Relaxed structures from a DFT study of a free-standing (011) film of 8 cation layers cut from monoclinic (P21/c) Hf0.5Zr0.5O2; Hf and Zr in alternate planes, with 4 H2O taken up on each face per 38 Å² cell

They can include metastable forms, forms that only their symmetry keeps from distorting, and reference structures, such as a clean host or a free molecule. Many lattices were held, and may come from another functional. Learned potentials proposed many of the starting structures, and made any amorphous part.

A film (16 H, 8 Hf, 40 O and 8 Zr atoms), relaxed in r2SCAN+rVV10:
72
Lattice="5.1073 0 0 0.8419 7.3607 0 0 0 34.8" pbc="T T F"
H 4.537 0.254 6.976
O 4.714 0.001 7.885
H 0.435 0.54 8.202
H 3.072 3.782 8.221
H 2.376 0.744 8.384
H 0.882 5.709 8.376
O 0.902 4.789 8.717
O 1.627 1.162 8.821
H 5.034 4.538 8.785
O 3.534 4.066 9.017
H 4.744 7.339 9.497
H 4.982 2.932 9.84
O 3.528 0.084 10.384
O 0.549 2.873 10.543
Zr 2.204 4.44 10.605
O 1.655 6.429 10.821
Hf 1.735 0.988 10.917
O 2.884 2.61 11.481
O 3.925 4.927 11.582
Zr 5.136 6.493 12.162
O 0.211 1.132 12.443
Hf 4.608 3.128 12.524
O 1.091 4.569 12.6
O 2.576 0.172 12.717
O 3.454 3.688 14.066
O 5.752 6.539 14.22
Zr 1.374 0.677 14.3
O 0.68 2.724 14.4
Hf 1.746 4.659 14.637
O 2.962 6.214 15.176
O 3.083 1.229 15.299
Zr 4.24 2.803 15.894
O 5.302 4.769 16.125
Hf 4.662 6.792 16.175
O 0.281 0.904 16.293
O 2.501 3.774 16.438
O 3.483 7.331 17.736
O 4.889 2.846 17.932
Zr 1.351 4.326 18.028
O 5.814 6.373 18.077
Hf 0.924 0.956 18.31
O 2.112 2.502 18.887
O 3.065 4.876 19.026
Zr 4.26 6.459 19.567
O 4.486 1.062 19.794
Hf 3.794 3.076 19.907
O 5.365 4.556 20.01
O 1.694 0.073 20.111
O 2.582 3.557 21.471
O 4.916 6.546 21.607
Zr 0.561 0.623 21.678
O 4.959 2.628 21.775
Hf 0.882 4.607 22.033
O 2.101 6.149 22.57
O 2.269 1.127 22.769
Zr 3.456 2.761 23.308
O 4.366 4.702 23.314
Hf 3.789 6.64 23.579
O 4.565 0.806 23.705
O 1.649 3.705 23.859
H 0.167 0.699 24.37
H 1.053 3.544 24.599
O 2.457 6.979 25.136
O 4.018 2.851 25.334
H 0.912 6.261 25.339
O 5.036 6.163 25.481
H 3.952 3.745 25.688
H 2.79 7.346 25.966
H 4.838 6.872 26.142
H 3.694 1.73 26.371
O 3.462 0.926 26.952
H 3.819 1.11 27.824

A film (16 H, 8 Hf, 40 O and 8 Zr atoms), relaxed in r2SCAN+rVV10:
72
Lattice="5.1073 0 0 0.8419 7.3607 0 0 0 34.3" pbc="T T F"
H 4.545 0.248 7.007
O 5.559 7.358 7.917
H 0.436 0.537 8.237
H 3.077 3.771 8.267
H 2.378 0.745 8.425
H 0.885 5.707 8.416
H 5.038 4.535 8.828
O 0.906 4.788 8.761
O 1.628 1.16 8.862
O 3.538 4.059 9.062
H 4.747 7.337 9.538
H 4.984 2.932 9.884
O 3.532 0.085 10.425
O 0.551 2.872 10.585
Zr 2.207 4.439 10.649
O 1.659 6.428 10.864
Hf 1.737 0.988 10.958
O 2.886 2.609 11.526
O 3.928 4.926 11.624
Zr 5.139 6.493 12.203
O 0.213 1.13 12.484
Hf 4.611 3.127 12.566
O 1.094 4.568 12.642
O 2.579 0.171 12.758
O 3.457 3.688 14.107
Zr 1.377 0.676 14.341
O 5.753 6.538 14.262
O 0.683 2.723 14.44
Hf 1.748 4.657 14.679
O 2.963 6.212 15.219
O 3.086 1.228 15.338
Zr 4.242 2.802 15.935
O 5.302 4.766 16.165
Hf 4.665 6.791 16.214
O 0.284 0.905 16.332
O 2.5 3.768 16.479
O 3.487 7.334 17.776
O 4.887 2.844 17.975
Zr 1.351 4.326 18.069
O 5.815 6.373 18.11
Hf 0.925 0.953 18.349
O 2.108 2.5 18.935
O 3.069 4.875 19.057
Zr 4.261 6.46 19.603
O 4.484 1.057 19.834
Hf 3.797 3.08 19.944
O 5.366 4.57 20.045
O 1.687 0.055 20.146
O 2.574 3.575 21.506
Zr 0.566 0.637 21.715
O 4.918 6.541 21.661
O 4.954 2.648 21.79
Hf 0.874 4.623 22.078
O 2.102 6.163 22.638
O 2.297 1.129 22.756
Zr 3.434 2.783 23.336
O 4.358 4.701 23.41
Hf 3.815 6.675 23.613
O 4.607 0.867 23.718
O 1.601 3.663 23.842
H 0.184 0.803 24.409
H 1.24 3.807 24.728
O 2.49 7.016 25.188
H 0.973 6.554 25.409
O 3.509 2.625 25.452
O 5.102 6.321 25.481
H 5.107 5.406 25.839
H 2.746 3.021 25.885
H 2.941 7.295 25.991
H 4.705 3.241 26.069
O 0.436 3.775 26.371
H 0.596 3.565 27.293

A film (16 H, 8 Hf, 40 O and 8 Zr atoms), relaxed in r2SCAN+rVV10:
72
Lattice="5.1073 0 0 0.8419 7.3607 0 0 0 35.4" pbc="T T F"
H 1.374 2.63 6.977
O 1.722 2.833 7.847
H 1.472 2.049 8.448
H 1.184 4.266 8.627
H 3.24 3.759 8.814
H 1.2 0.064 9.15
O 0.974 4.972 9.287
H 5.098 4.86 9.425
O 1.124 0.958 9.505
O 3.576 4.141 9.637
H 4.088 0.292 10.204
H 5.007 3.057 10.441
O 3.48 0.068 10.919
O 0.598 2.962 11.122
Zr 2.234 4.503 11.201
Hf 1.715 1.035 11.508
O 1.655 6.451 11.49
O 2.921 2.635 12.019
O 3.924 4.97 12.226
Zr 5.129 6.531 12.771
O 0.207 1.173 13.018
Hf 4.614 3.162 13.122
O 1.092 4.584 13.217
O 2.575 0.227 13.313
O 3.44 3.669 14.661
O 5.752 6.571 14.817
Zr 1.378 0.696 14.898
O 0.677 2.732 15.006
Hf 1.747 4.675 15.236
O 2.974 6.223 15.749
O 3.067 1.239 15.929
Zr 4.239 2.81 16.494
O 5.303 4.778 16.717
Hf 4.659 6.798 16.779
O 0.276 0.905 16.898
O 2.512 3.804 17.041
O 3.468 7.305 18.338
O 4.888 2.85 18.533
Zr 1.35 4.325 18.628
O 5.808 6.368 18.682
Hf 0.921 0.953 18.913
O 2.119 2.495 19.469
O 3.051 4.871 19.651
Zr 4.255 6.45 20.172
O 4.483 1.054 20.393
Hf 3.789 3.067 20.511
O 5.36 4.543 20.615
O 1.697 0.08 20.717
O 2.571 3.527 22.075
O 4.911 6.534 22.211
Zr 0.556 0.607 22.283
O 4.953 2.611 22.381
Hf 0.878 4.589 22.636
O 2.1 6.129 23.162
O 2.257 1.109 23.387
Zr 3.449 2.74 23.912
O 4.359 4.683 23.913
Hf 3.783 6.619 24.184
O 4.557 0.784 24.311
O 1.647 3.694 24.465
H 0.161 0.676 24.976
H 1.048 3.523 25.201
O 2.446 6.946 25.739
O 4.019 2.833 25.936
H 0.903 6.233 25.942
O 5.027 6.137 26.084
H 3.953 3.728 26.289
H 2.779 7.317 26.567
H 4.83 6.846 26.745
H 3.687 1.71 26.967
O 3.451 0.905 27.545
H 3.788 1.092 28.423
